Relaxed structures from a DFT study of Au on Ti's site in TiN (Fm-3m)

They can include metastable forms and reference structures, such as a clean host or a free molecule. Learned potentials proposed many of the starting structures, and made any amorphous part.

A periodic cell (AuN64Ti63), relaxed in PBEsol:
128
Lattice="0 8.4076 8.4076 8.4076 0 8.4076 8.4076 8.4076 0" pbc="T T T"
Ti 2.102 0.004 2.106
N 2.092 2.095 2.094
Ti 4.194 2.096 2.096
Ti 2.095 4.188 2.097
N 4.202 4.203 2.101
N 6.304 6.304 2.101
Ti 8.405 10.514 2.122
N 8.403 8.371 2.276
N 4.202 2.1 4.203
Ti 6.308 2.096 4.211
N 2.1 4.203 4.204
Ti 4.202 4.216 4.203
N 6.303 4.203 4.203
Ti 8.405 4.22 4.198
N 4.201 6.305 4.203
Ti 6.309 6.309 4.202
N 8.405 6.305 4.207
Ti 10.501 6.309 4.202
Ti 4.202 8.394 4.203
N 6.303 8.406 4.205
N 10.507 8.406 4.205
Ti 6.309 10.503 4.195
N 8.405 10.509 4.206
Ti 10.502 10.504 4.195
Ti 8.405 8.39 4.279
Ti 6.3 0.004 6.303
N 6.311 2.095 6.312
N 4.201 4.203 6.305
Ti 6.308 4.188 6.31
N 8.405 4.208 6.3
N 2.098 6.304 6.306
Ti 4.2 6.309 6.312
N 6.302 6.305 6.303
Ti 8.406 6.305 6.301
N 10.509 6.305 6.303
Ti 12.61 6.309 6.311
N 4.203 8.406 6.305
Ti 6.296 8.42 6.298
N 8.405 8.413 6.335
Ti 10.515 8.419 6.297
N 12.607 8.406 6.305
Ti 4.193 10.504 6.31
N 6.302 10.51 6.304
Ti 8.406 10.52 6.296
N 10.509 10.51 6.304
Ti 12.617 10.504 6.311
Ti 6.308 12.601 6.31
N 8.405 12.609 6.308
Ti 10.503 12.601 6.31
Ti 8.405 14.706 6.313
Au 8.419 0.248 8.403
N 8.402 2.343 8.408
Ti 4.198 4.219 8.407
N 6.299 4.208 8.407
N 10.512 4.208 8.407
Ti 12.615 4.22 8.407
Ti 8.405 4.312 8.407
N 4.206 6.304 8.407
Ti 6.299 6.305 8.407
N 8.405 6.342 8.407
Ti 10.512 6.304 8.407
N 12.605 6.305 8.407
N 2.278 8.37 8.408
Ti 4.278 8.39 8.407
N 6.333 8.413 8.407
Ti 8.405 8.394 8.407
N 10.477 8.413 8.407
Ti 12.534 8.39 8.407
N 14.537 8.372 8.408
Ti 2.122 10.518 8.407
N 4.204 10.51 8.407
Ti 6.295 10.52 8.407
N 8.406 10.482 8.407
Ti 10.516 10.52 8.407
N 12.607 10.509 8.407
Ti 14.691 10.513 8.407
N 6.306 12.609 8.407
Ti 8.405 12.555 8.407
N 10.505 12.609 8.407
N 8.404 14.588 8.407
Ti 6.311 14.708 8.407
Ti 10.5 14.706 8.408
N 8.405 4.208 10.514
Ti 4.2 6.309 10.503
N 6.302 6.305 10.511
Ti 8.406 6.305 10.514
N 10.509 6.305 10.511
Ti 12.61 6.309 10.503
N 4.203 8.406 10.509
Ti 6.296 8.42 10.516
N 8.405 8.413 10.479
Ti 10.515 8.419 10.517
N 12.607 8.406 10.509
Ti 14.708 8.412 10.512
N 6.302 10.51 10.51
Ti 8.406 10.52 10.518
N 10.509 10.51 10.51
Ti 12.617 10.503 10.503
N 14.718 10.503 10.502
Ti 6.308 12.6 10.505
N 8.405 12.609 10.507
Ti 10.503 12.601 10.504
N 12.609 12.61 10.509
Ti 14.716 12.596 10.504
Ti 8.405 14.707 10.501
N 10.506 14.712 10.508
Ti 8.405 8.39 12.535
Ti 8.405 4.219 12.616
Ti 6.309 6.309 12.612
N 8.405 6.304 12.607
Ti 10.501 6.309 12.612
N 6.303 8.406 12.609
N 10.508 8.406 12.609
N 8.405 10.509 12.608
Ti 10.502 10.504 12.619
N 12.609 10.507 12.611
N 10.507 12.611 12.61
Ti 12.61 12.623 12.611
N 14.711 12.61 12.611
N 12.609 14.712 12.611
Ti 12.609 16.802 12.611
N 8.403 8.371 14.537
Ti 10.511 8.412 14.708
Ti 8.405 10.516 14.691
N 10.5 10.502 14.72
Ti 10.503 12.596 14.717
N 12.61 12.611 14.713
N 14.712 14.712 14.714
